Relaxed structures from a DFT study of an N vacancy near the interface of Si3N4 on Si(111)

They can include metastable forms and reference structures, such as a clean host or a free molecule. Learned potentials proposed many of the starting structures, and made any amorphous part.

A periodic cell (H50N165Si344, net moment 1 μB), relaxed in HSE06:
559
Lattice="11.5491 13.3358 0 -11.5491 13.3358 0 -0.9832 0.6514 26.3475" pbc="T T T"
Si 1.621 3.367 0.502
Si -4.073 6.494 0.454
Si -0.349 6.695 0.464
Si 1.642 16.687 0.493
Si -4.06 19.801 0.451
Si -0.346 20.013 0.478
Si 3.671 6.965 0.584
Si 1.799 10.195 0.635
Si 3.665 20.313 0.59
Si -5.834 10.209 0.716
Si 5.727 10.191 0.735
Si -8.068 13.511 0.722
Si 3.51 13.495 0.731
Si -0.339 13.619 0.701
Si 11.176 13.635 0.703
Si -6.227 16.944 0.72
Si 5.32 16.964 0.734
Si 1.782 23.536 0.652
Si -2.142 3.363 0.892
Si -2.209 10.224 0.919
Si -2.122 16.676 0.892
Si -2.214 23.558 0.935
Si -4.07 13.502 1.127
Si 1.698 5.687 1.163
Si -0.203 9.005 1.248
Si 7.512 13.542 1.181
Si 1.706 19.012 1.164
Si -0.209 22.331 1.266
Si -4.051 8.841 1.388
Si 7.508 8.82 1.397
Si -7.854 9.139 1.475
Si 3.701 9.127 1.475
Si -9.987 12.412 1.475
Si -6.093 12.404 1.543
Si 1.586 12.398 1.48
Si 5.492 12.401 1.536
Si -8.029 15.706 1.539
Si 3.534 15.697 1.541
Si -6.06 19.104 1.536
Si 5.484 19.123 1.55
Si -2.168 5.644 1.552
Si -4.226 15.81 1.556
Si 7.314 15.846 1.604
Si -2.162 18.957 1.558
Si -0.205 2.394 1.7
Si -0.183 15.715 1.697
Si -2.122 12.414 1.786
Si 9.434 12.405 1.822
Si 1.702 5.694 3.651
Si -0.201 9.017 3.704
Si 1.707 19.025 3.652
Si -0.203 22.35 3.718
Si -4.083 8.979 3.788
Si 7.471 8.971 3.795
Si -7.899 9.073 3.829
Si 3.652 9.068 3.828
Si -2.166 5.699 3.901
Si -9.914 12.404 3.852
Si -6.059 12.411 3.881
Si 1.644 12.4 3.854
Si 5.505 12.414 3.878
Si -7.974 15.721 3.888
Si 3.582 15.719 3.892
Si -4.125 15.759 3.906
Si 7.426 15.775 3.941
Si -2.165 19.027 3.904
Si -6.009 19.089 3.894
Si 5.542 19.099 3.905
Si -0.234 2.379 4.011
Si -0.226 15.709 4.008
Si -2.112 12.391 4.067
Si 9.44 12.387 4.098
Si 1.712 7.906 4.533
Si 1.715 21.239 4.535
Si -0.202 4.628 4.636
Si 3.592 4.617 4.62
Si -2.126 7.942 4.596
Si -4.116 11.249 4.588
Si 7.436 11.243 4.599
Si -7.973 11.287 4.619
Si 3.589 11.285 4.612
Si -0.198 17.959 4.635
Si 3.597 17.952 4.624
Si -2.125 21.27 4.605
Si -6.008 7.969 4.687
Si 5.542 7.96 4.682
Si -0.202 11.212 4.674
Si -9.862 14.599 4.732
Si -6.037 14.631 4.681
Si -2.198 14.639 4.739
Si 1.694 14.596 4.732
Si 5.517 14.632 4.691
Si -4.102 17.958 4.701
Si 7.45 17.974 4.72
Si -0.198 24.545 4.69
Si 9.351 14.642 4.756
Si 1.703 7.909 6.928
Si 1.706 21.245 6.931
Si -0.244 4.609 7.006
Si -2.156 7.938 6.965
Si -6.021 7.963 7.037
Si 5.525 7.957 7.033
Si -7.956 11.285 6.96
Si -4.131 11.28 6.963
Si -0.228 11.273 7.014
Si 3.598 11.283 6.954
Si 7.418 11.277 6.972
Si -6.026 14.631 7.037
Si 5.527 14.631 7.045
Si -7.952 17.935 7.01
Si -0.241 17.945 7.005
Si 3.602 17.937 7.014
Si -4.094 17.952 7.046
Si -2.157 21.272 6.972
Si -0.224 24.608 7.028
Si -4.089 4.625 7.061
Si -9.865 14.613 7.08
Si -2.202 14.622 7.087
Si 1.688 14.613 7.078
Si 9.348 14.622 7.101
Si 1.696 10.147 7.711
Si -2.191 10.173 7.695
Si -2.189 23.509 7.703
Si 1.698 23.481 7.722
Si 1.662 3.514 7.847
Si -4.095 6.849 7.792
Si -0.225 6.825 7.752
Si 3.614 6.806 7.8
Si -6.045 10.195 7.799
Si 5.504 10.19 7.799
Si -11.801 13.517 7.843
Si -7.93 13.482 7.792
Si -0.252 13.517 7.83
Si 3.622 13.48 7.789
Si 1.667 16.851 7.844
Si 3.618 20.145 7.803
Si -4.098 20.177 7.785
Si -0.223 20.162 7.753
Si -2.175 3.503 7.868
Si -4.136 13.493 7.851
Si 7.414 13.491 7.862
Si -2.176 16.838 7.854
Si -6.008 16.851 7.85
Si 5.546 16.853 7.857
Si -2.202 10.178 10.02
Si 1.686 10.181 10.034
Si -2.199 23.519 10.028
Si 1.687 23.518 10.045
Si -4.12 6.834 10.141
Si -0.233 6.815 10.101
Si -7.922 13.472 10.128
Si 3.631 13.471 10.121
Si -4.124 20.166 10.136
Si -0.231 20.157 10.102
Si -2.204 3.479 10.247
Si 1.639 3.52 10.227
Si 3.628 6.779 10.172
Si -6.054 10.194 10.162
Si 5.493 10.19 10.161
Si -4.153 13.487 10.245
Si -11.805 13.558 10.215
Si -0.254 13.557 10.202
Si -2.202 16.817 10.231
Si -5.982 16.851 10.238
Si 1.644 16.861 10.221
Si 5.57 16.853 10.245
Si 3.633 20.121 10.176
Si 7.396 13.486 10.256
Si -0.256 9.076 10.702
Si -0.256 22.417 10.715
Si -7.991 9.027 10.835
Si 3.556 9.021 10.825
Si -4.103 9.07 10.839
Si -7.941 15.704 10.83
Si 3.611 15.702 10.823
Si -4.102 22.405 10.831
Si -2.186 5.737 10.885
Si -9.858 12.4 10.879
Si -2.178 12.371 10.858
Si 1.694 12.401 10.867
Si 9.371 12.374 10.878
Si -2.186 19.075 10.874
Si 1.679 5.755 11.013
Si 1.682 19.097 11.008
Si -0.284 2.445 11.136
Si -6.078 12.369 11.107
Si 5.469 12.366 11.108
Si -4.104 15.689 11.149
Si -0.281 15.784 11.113
Si -5.986 19.062 11.106
Si 5.567 19.067 11.111
Si 7.442 15.686 11.165
Si -0.3 9.081 12.988
Si -0.3 22.433 13.004
Si 3.456 9.034 13.137
Si -7.958 15.712 13.126
Si 3.593 15.712 13.118
Si -4.162 22.425 13.149
Si 3.458 22.387 13.148
Si -2.184 5.793 13.209
Si -4.163 9.085 13.158
Si -2.188 12.35 13.177
Si 9.355 12.354 13.201
Si -9.901 12.467 13.217
Si 1.659 12.466 13.204
Si -2.185 19.139 13.197
Si 1.757 5.798 13.404
Si 1.764 19.155 13.396
Si -6.166 12.33 13.544
Si 5.378 12.327 13.545
Si -0.323 2.56 13.585
Si -4.093 15.646 13.624
Si 7.447 15.639 13.647
Si -0.317 15.91 13.553
Si -5.927 19.074 13.556
Si 5.628 19.083 13.562
Si -2.197 8.037 13.875
Si -0.219 11.262 13.854
Si -2.198 21.381 13.873
Si -0.229 24.61 13.894
Si -6.13 8.104 14.002
Si 5.427 8.095 13.982
Si -4.113 11.257 14.002
Si 7.429 11.257 14.011
Si -9.89 14.719 14.04
Si 1.656 14.727 14.023
Si 1.502 8.057 14.062
Si -7.892 17.845 14.076
Si 3.661 17.853 14.052
Si 1.504 21.413 14.072
Si -0.26 5.016 14.248
Si -8.186 11.132 14.164
Si 3.367 11.113 14.151
Si -0.253 18.372 14.227
Si -2.045 14.403 14.27
Si 9.488 14.397 14.317
Si -6.242 14.568 14.321
Si 5.291 14.562 14.336
Si -3.878 4.628 14.374
Si -3.88 17.973 14.358
H -3.917 11.067 15.47
H 7.614 11.076 15.48
N -1.884 8.187 15.592
N -6.203 8.717 15.619
N 5.378 8.718 15.597
N 0.106 11.224 15.591
N -1.896 21.535 15.594
N 0.085 24.578 15.637
N -9.593 14.829 15.743
N 1.937 14.856 15.726
N -7.987 17.264 15.682
N 3.565 17.273 15.656
N 1.004 8.417 15.78
N 2.966 10.432 15.784
N -8.596 10.469 15.799
N -1.755 13.601 15.836
H 7.034 15.422 15.833
H -4.434 15.451 15.804
N 1 21.781 15.789
N -0.543 5.822 15.877
N 9.757 13.597 15.895
N -0.538 19.19 15.851
H -2.182 9.081 15.968
N -6.775 14.603 16.04
N -3.375 18.05 16.047
H -2.197 22.431 15.963
N -3.367 4.676 16.062
N 4.749 14.596 16.053
H -5.446 8.397 16.217
H 6.16 8.428 16.177
Si -0.44 7.584 16.321
Si 1.282 10.099 16.286
Si -8.198 15.628 16.294
Si 3.336 15.643 16.281
Si -0.444 20.944 16.315
Si 1.28 23.459 16.312
H -10.04 14.189 16.402
H 1.493 14.212 16.385
Si -7.296 9.591 16.618
Si 4.274 9.557 16.602
Si -0.645 12.398 16.618
Si -1.782 18.309 16.716
Si -0.667 25.739 16.685
Si -1.781 4.94 16.754
N -4.368 15.534 16.816
N 7.138 15.501 16.843
H -0.194 16.505 16.819
H -0.208 3.122 16.901
N -1.132 16.753 17.102
N -1.138 3.391 17.188
N -4.544 13.004 17.235
Si -2.833 13.398 17.18
Si 8.664 13.386 17.231
Si -4.394 17.224 17.273
Si 7.136 17.201 17.277
Si -7.478 17.759 17.281
Si 4.061 17.784 17.25
H 3.409 12.258 17.377
N 6.948 12.989 17.354
Si -5.635 14.481 17.36
Si 5.858 14.462 17.41
H 3.213 7.601 17.499
H -3.373 7.862 17.527
N -5.86 17.928 17.496
N 5.679 17.929 17.485
H 3.209 20.975 17.525
H -3.386 21.238 17.544
N -1.933 11.92 17.637
H -8.1 12.439 17.552
H 2.044 18.808 17.623
H 2.042 5.42 17.675
N -6.383 10.591 17.665
N 5.173 10.555 17.672
N -10.974 13.068 17.739
N 0.579 13.086 17.664
N -1.963 25.253 17.694
N 3.648 8.481 17.765
N 3.253 16.308 17.841
N 3.616 21.87 17.789
N -8.265 16.263 17.864
N -0.72 8.135 18.044
N 0.927 10.404 17.973
Si -4.975 11.504 18.007
N 2.972 18.943 18.008
N -0.73 21.494 18.042
N 0.951 23.745 18.012
N 2.972 5.561 18.052
N -2.008 5.798 18.229
Si 6.503 11.523 18.151
H 0.18 13.854 18.198
N -2.004 19.155 18.2
N 3.131 12.108 18.339
H -11.334 13.863 18.259
Si -2.29 7.433 18.404
Si -2.297 20.786 18.402
Si -1.896 2.659 18.521
N -3.736 10.351 18.493
N -8.386 12.185 18.49
N 9.26 14.343 18.525
N -2.198 14.353 18.466
Si -1.846 16.017 18.453
N 7.758 10.378 18.573
Si 1.476 11.954 18.628
Si -10.05 11.944 18.699
N -3.351 16.911 18.679
N 8.152 16.903 18.696
H -1.523 5.387 19.017
Si 0.076 9.339 19.021
N 4.98 14.74 18.988
N -6.47 14.769 18.978
H -1.5 18.747 18.979
Si 0.059 22.682 19.032
Si 4.305 11.107 19.097
Si -2.34 11.198 19.103
Si -7.141 11.201 19.171
Si -2.376 24.54 19.161
Si -7.147 8.433 19.293
Si 4.417 8.367 19.279
N -5.46 8.13 19.363
N -5.689 12.08 19.443
Si -7.811 15.932 19.436
Si 3.718 15.969 19.404
N -5.446 21.43 19.379
H -4.335 14.331 19.466
N 5.657 12.053 19.579
H 7.065 14.298 19.598
H 0.137 16.681 19.61
Si -4.238 9.259 19.651
Si 3.059 18.976 19.729
Si -4.25 22.576 19.696
H 0.029 3.294 19.78
Si 3.071 5.607 19.772
N -0.635 16.047 19.759
N -0.738 2.641 19.876
Si -2.997 13.929 19.907
Si 8.422 13.919 19.938
N -3.108 7.792 19.987
N -1.224 10.15 19.971
H -9.665 14.677 20.026
H 1.865 14.703 20.021
N -3.1 21.119 20.002
N -1.25 23.476 19.998
Si -6.065 13.574 20.13
Si -3.865 4.174 20.182
N 3.701 7.149 20.175
N 4.073 9.796 20.218
Si 5.042 13.511 20.21
Si -3.785 17.508 20.182
N 3.686 20.517 20.151
N -4.997 5.442 20.303
N 1.182 9.055 20.335
N -7.458 9.865 20.255
N 1.489 12.052 20.345
N -3.012 12.277 20.303
N -7.502 17.526 20.284
N 4.003 17.565 20.263
N -4.95 18.748 20.301
N -10.107 11.975 20.428
N 8.464 12.27 20.361
N 2.458 15.414 20.439
N 1.151 22.355 20.352
Si -4.756 7.038 20.467
N -9.094 15.393 20.463
Si -4.737 20.344 20.483
N 1.553 6.14 20.617
N 1.549 19.464 20.6
H -2.515 7.923 20.814
H -2.5 21.231 20.826
Si 2.203 7.755 20.852
Si 2.193 21.07 20.854
N -2.371 4.437 20.972
N -2.276 17.798 20.951
N -4.386 9.922 21.192
N 7.147 9.892 21.241
N -7.24 12.837 21.203
N -2.6 14.994 21.186
N 8.76 14.953 21.246
Si -1.472 16.256 21.226
N -4.826 16.575 21.218
N 6.603 16.58 21.178
Si -6.069 17.759 21.234
Si 5.416 17.806 21.231
Si -1.649 2.865 21.302
Si 1.394 10.614 21.315
Si 2.958 12.663 21.395
Si 1.338 23.839 21.373
N -5.142 14.003 21.532
Si -8.868 12.57 21.601
N 5.952 14.072 21.606
Si -1.283 10.076 21.746
Si -3.806 11.496 21.701
Si 7.73 11.461 21.755
Si -1.329 23.359 21.772
Si 3.782 9.748 21.988
Si -7.796 9.751 22.017
Si 7.198 15.219 21.952
Si -4.111 15.251 21.968
N 0.959 3.873 22.092
Si 0.94 5.54 22.087
N -5.029 7.362 22.148
N 0.975 17.184 22.061
Si 0.959 18.858 22.078
N 2.821 11.1 22.192
Si -9.584 15.578 22.184
Si 2.071 15.578 22.172
N -5.022 20.656 22.168
N 2.729 8.414 22.372
N -8.86 11.006 22.351
N 2.73 21.711 22.367
Si -2.075 5.051 22.484
Si -4.989 8.985 22.523
N 0.191 10.484 22.486
Si -6.143 13.081 22.528
N 2.679 13.86 22.549
Si -2.03 18.363 22.494
N 0.129 23.752 22.521
N -0.678 6.045 22.638
N -2.417 11.088 22.558
N -9.16 13.825 22.636
Si -4.993 22.275 22.564
N -2.435 24.377 22.6
N -1.853 8.628 22.713
N -0.644 19.365 22.653
N -1.882 21.91 22.739
Si 5.322 13.029 22.772
N -6.311 18.299 22.903
N 5.21 18.355 22.907
N -6.481 9.617 23.048
N -4.995 11.915 22.982
N -1.584 3.414 23.118
N 5.076 9.617 23.052
N 6.612 11.946 23.059
N -1.508 16.729 23.11
N -11.049 15.149 23.216
N 0.626 15.099 23.207
H 2.889 19.046 23.202
N -3.407 5.57 23.307
H 2.837 5.678 23.269
N -8.246 16.086 23.308
N 3.347 16.121 23.345
N -3.378 18.857 23.308
Si -5.041 6.122 23.39
N 1.906 6.056 23.413
Si -5.021 19.402 23.398
N 1.942 19.364 23.395
Si 0.148 3.446 23.519
Si 0.217 16.736 23.506
N -3.805 15.211 23.649
N 7.639 15.24 23.621
Si -0.963 7.436 23.657
Si -2.618 9.838 23.735
Si -0.957 20.739 23.674
Si 2.082 7.703 23.816
Si 2.084 21.016 23.818
Si -2.631 23.122 23.774
Si -8.32 14.447 23.945
N -4.251 9.515 24.037
N -6.658 13.871 23.966
Si 3.29 14.477 23.996
Si -7.149 17.19 24.039
N 0.479 8.254 24.133
Si 0.196 9.981 24.145
Si -5.563 10.675 24.061
Si 5.999 10.658 24.083
Si 4.404 17.259 24.075
N -4.264 22.808 24.077
N 4.924 13.905 24.218
N 0.483 21.554 24.157
Si 0.178 23.276 24.181
Si -2.486 2.564 24.477
Si -2.402 15.895 24.479
Si -5.257 14.798 24.551
Si 6.29 14.898 24.656
N -1.38 10.138 24.871
H -9.617 11.315 24.93
H 1.941 11.369 24.924
Si 0.563 14.928 24.892
Si -11.04 14.956 24.892
N -5.974 16.269 24.908
N -1.397 23.416 24.911
Si -3.123 5.719 24.994
N 5.591 16.385 24.981
Si -3.099 19.02 24.997
N -1.797 6.881 25.133
H 3.938 8.325 25.058
N -1.788 20.19 25.147
H 3.955 21.612 25.053
N 0.534 3.426 25.198
N -4.751 6.442 25.153
N 3.059 7.846 25.214
N 1.119 10.878 25.246
H -6.624 12.236 25.195
H 4.952 12.228 25.244
N 0.584 16.733 25.186
H -5.264 16.919 25.237
N -4.73 19.733 25.155
N 3.051 21.187 25.218
N -1.293 1.396 25.304
H -1.464 11.069 25.258
N -9.433 14.28 25.342
N 2.144 14.252 25.345
N -1.232 14.713 25.298
H 6.318 17.044 25.251
H -8.067 18.972 25.347
N 1.091 24.2 25.263
H -1.486 24.349 25.292
N 5.131 11.234 25.408
N -6.431 11.252 25.388
N -7.599 18.079 25.422
H 3.382 18.984 25.385
N -2.907 4.009 25.473
N -2.851 17.32 25.477
N 3.915 18.129 25.451
H -3.963 13.22 25.582
H 7.672 13.379 25.61
H -3.39 11.251 25.828
H 8.159 11.265 25.847
N -4.534 14.015 25.834
N 7.152 14.195 25.909
